Relaxed structures from a DFT study of these cases:
- Sb in place of one Al atom in the top plane of the Al/Rh-terminated RhAl(110) surface
- Sb in place of one Al atom 2.2 Å below the Al/Rh-terminated RhAl(110) surface
- Sb in place of one Al atom 4.3 Å below the Al/Rh-terminated RhAl(110) surface

They can include metastable forms, forms that only their symmetry keeps from distorting, and reference structures, such as a clean host or a free molecule. Many lattices were held, and may come from another functional. Learned potentials proposed many of the starting structures, and made any amorphous part.

A slab (35 Al, 36 Rh and 1 Sb atoms), relaxed in rev-vdW-DF2 with the first 24 atoms held:
72
Lattice="8.9631 0 0 -2.9877 8.4505 0 0 0 24.1" pbc="T T F"
Rh 4.482 0 5.5
Al 1.992 0.704 5.5
Rh -0.498 1.408 5.5
Al 5.975 2.113 5.5
Rh 3.486 2.817 5.5
Al 0.996 3.521 5.5
Rh -1.494 4.225 5.5
Al 4.979 4.929 5.5
Rh 2.49 5.634 5.5
Al 0 6.338 5.5
Rh -2.49 7.042 5.5
Al 3.984 7.746 5.5
Al 0 0 7.613
Rh 6.473 0.704 7.613
Al 3.984 1.408 7.613
Rh 1.494 2.113 7.613
Al -0.996 2.817 7.613
Rh 5.477 3.521 7.613
Al 2.988 4.225 7.613
Rh 0.498 4.929 7.613
Al -1.992 5.634 7.613
Rh 4.482 6.338 7.613
Al 1.992 7.042 7.613
Rh -0.498 7.746 7.613
Rh 4.482 0 9.721
Al 1.991 0.704 9.711
Rh -0.498 1.408 9.718
Al 5.976 2.113 9.71
Rh 3.485 2.817 9.721
Al 0.996 3.522 9.712
Rh -1.494 4.226 9.719
Al 4.979 4.931 9.712
Rh 2.49 5.634 9.729
Al 0.001 6.337 9.712
Rh -2.489 7.042 9.719
Al 3.984 7.745 9.712
Rh 6.478 0.707 11.817
Al 3.984 1.409 11.838
Rh 1.49 2.111 11.817
Al -0.994 2.819 11.838
Rh 5.483 3.523 11.815
Al 2.993 4.213 11.846
Rh 0.497 4.929 11.823
Al -1.992 5.634 11.839
Rh 4.483 6.338 11.823
Al 1.987 7.055 11.846
Rh -0.503 7.745 11.815
Al 5.974 8.449 11.837
Rh 4.474 0.006 13.901
Rh -0.498 1.409 13.901
Rh 3.494 2.811 13.901
Rh -1.488 4.229 13.903
Rh 2.49 5.634 13.884
Rh 6.468 7.039 13.903
Al 1.993 0.704 13.954
Al 5.974 2.113 13.954
Al 1.004 3.517 13.968
Al 4.982 4.922 13.97
Al -0.002 6.345 13.97
Al 3.976 7.751 13.969
Rh 6.48 0.733 15.959
Rh 1.488 2.085 15.958
Rh 5.517 3.51 15.963
Rh 0.507 4.934 15.964
Rh 4.473 6.334 15.964
Rh -0.536 7.758 15.963
Al 8.933 0.001 16.146
Al -0.965 2.816 16.146
Al 2.983 4.247 16.093
Al 1.997 7.021 16.093
Al -1.991 5.634 16.161
Sb 3.984 1.409 16.701

A slab (35 Al, 36 Rh and 1 Sb atoms), relaxed in rev-vdW-DF2 with the first 24 atoms held:
72
Lattice="8.9631 0 0 -2.9877 8.4505 0 0 0 24.1" pbc="T T F"
Rh 4.482 0 5.5
Al 1.992 0.704 5.5
Rh -0.498 1.408 5.5
Al 5.975 2.113 5.5
Rh 3.486 2.817 5.5
Al 0.996 3.521 5.5
Rh -1.494 4.225 5.5
Al 4.979 4.929 5.5
Rh 2.49 5.634 5.5
Al 0 6.338 5.5
Rh -2.49 7.042 5.5
Al 3.984 7.746 5.5
Al 0 0 7.613
Rh 6.473 0.704 7.613
Al 3.984 1.408 7.613
Rh 1.494 2.113 7.613
Al -0.996 2.817 7.613
Rh 5.477 3.521 7.613
Al 2.988 4.225 7.613
Rh 0.498 4.929 7.613
Al -1.992 5.634 7.613
Rh 4.482 6.338 7.613
Al 1.992 7.042 7.613
Rh -0.498 7.746 7.613
Rh 4.48 0.002 9.722
Al 1.99 0.709 9.709
Rh -0.498 1.409 9.725
Al 5.975 2.113 9.715
Rh 3.486 2.817 9.725
Al 0.998 3.516 9.709
Rh -1.492 4.223 9.722
Al 4.977 4.928 9.713
Rh 2.489 5.631 9.723
Al 0 6.338 9.706
Rh -2.489 7.045 9.723
Al 3.986 7.748 9.712
Al 8.955 0.007 11.846
Rh 6.475 0.709 11.828
Al 3.983 1.418 11.845
Rh 1.494 2.113 11.833
Al 7.968 2.807 11.845
Rh 5.476 3.516 11.828
Al 2.996 4.218 11.846
Rh 0.501 4.92 11.813
Al 6.934 5.619 11.812
Rh 4.482 6.338 11.826
Al 2.029 7.057 11.812
Rh -0.501 7.756 11.813
Rh 4.491 0.029 13.899
Rh 8.459 1.406 13.919
Rh 3.492 2.819 13.919
Rh 7.46 4.197 13.899
Rh 2.516 5.618 13.899
Rh 6.447 7.058 13.899
Al 1.972 0.757 14.019
Al 5.975 2.113 14.003
Al 1.016 3.468 14.019
Al 4.99 4.928 14.004
Sb 0 6.338 14.045
Al 3.973 7.748 14.004
Rh 6.468 0.698 15.994
Rh 1.494 2.113 16.029
Rh 5.483 3.528 15.994
Rh 4.482 6.338 15.992
Rh 0.512 4.887 16.06
Rh -0.512 7.789 16.06
Al 8.944 0 16.225
Al 3.995 1.424 16.221
Al 7.956 2.802 16.221
Al 3.007 4.225 16.225
Al 6.932 5.625 16.358
Al 2.032 7.051 16.359

A slab (35 Al, 36 Rh and 1 Sb atoms), relaxed in rev-vdW-DF2 with the first 24 atoms held:
72
Lattice="8.9631 0 0 -2.9877 8.4505 0 0 0 24.1" pbc="T T F"
Rh 4.482 0 5.5
Al 1.992 0.704 5.5
Rh -0.498 1.408 5.5
Al 5.975 2.113 5.5
Rh 3.486 2.817 5.5
Al 0.996 3.521 5.5
Rh -1.494 4.225 5.5
Al 4.979 4.929 5.5
Rh 2.49 5.634 5.5
Al 0 6.338 5.5
Rh -2.49 7.042 5.5
Al 3.984 7.746 5.5
Al 0 0 7.613
Rh 6.473 0.704 7.613
Al 3.984 1.408 7.613
Rh 1.494 2.113 7.613
Al -0.996 2.817 7.613
Rh 5.477 3.521 7.613
Al 2.988 4.225 7.613
Rh 0.498 4.929 7.613
Al -1.992 5.634 7.613
Rh 4.482 6.338 7.613
Al 1.992 7.042 7.613
Rh -0.498 7.746 7.613
Rh 4.482 0 9.734
Al 1.991 0.694 9.717
Rh 8.465 1.405 9.736
Al 5.985 2.106 9.718
Rh 3.491 2.802 9.721
Al 0.957 3.506 9.682
Rh -1.494 4.225 9.739
Al 5.019 4.944 9.681
Rh 2.485 5.649 9.721
Al -0.009 6.345 9.718
Rh -2.489 7.046 9.736
Al 3.985 7.756 9.717
Rh 6.481 0.706 11.848
Rh 1.482 2.085 11.846
Rh 5.506 3.509 11.845
Rh 0.47 4.942 11.845
Rh 4.494 6.365 11.846
Rh -0.505 7.744 11.849
Al 0 0 11.872
Al 4.005 1.35 11.881
Al -0.988 2.809 11.873
Sb 2.988 4.225 11.882
Al 6.964 5.641 11.873
Al 1.971 7.1 11.881
Rh -0.495 1.405 13.937
Rh -1.493 4.225 13.932
Rh -2.492 7.046 13.937
Rh 4.482 0 13.957
Al 1.988 0.693 14.034
Al 5.988 2.108 14.033
Rh 3.495 2.791 13.971
Rh 2.481 5.659 13.971
Al -0.012 6.342 14.033
Al 3.988 7.757 14.034
Al 0.955 3.506 14.079
Al 5.021 4.944 14.079
Rh 6.478 0.707 16.023
Rh 1.499 2.106 16.029
Rh 5.479 3.512 16.028
Rh 0.497 4.939 16.028
Rh 4.477 6.344 16.029
Rh -0.502 7.743 16.023
Al 0 0 16.224
Al -0.994 2.82 16.235
Al 6.97 5.63 16.235
Al 3.989 1.396 16.26
Al 2.988 4.225 16.258
Al 1.988 7.054 16.26
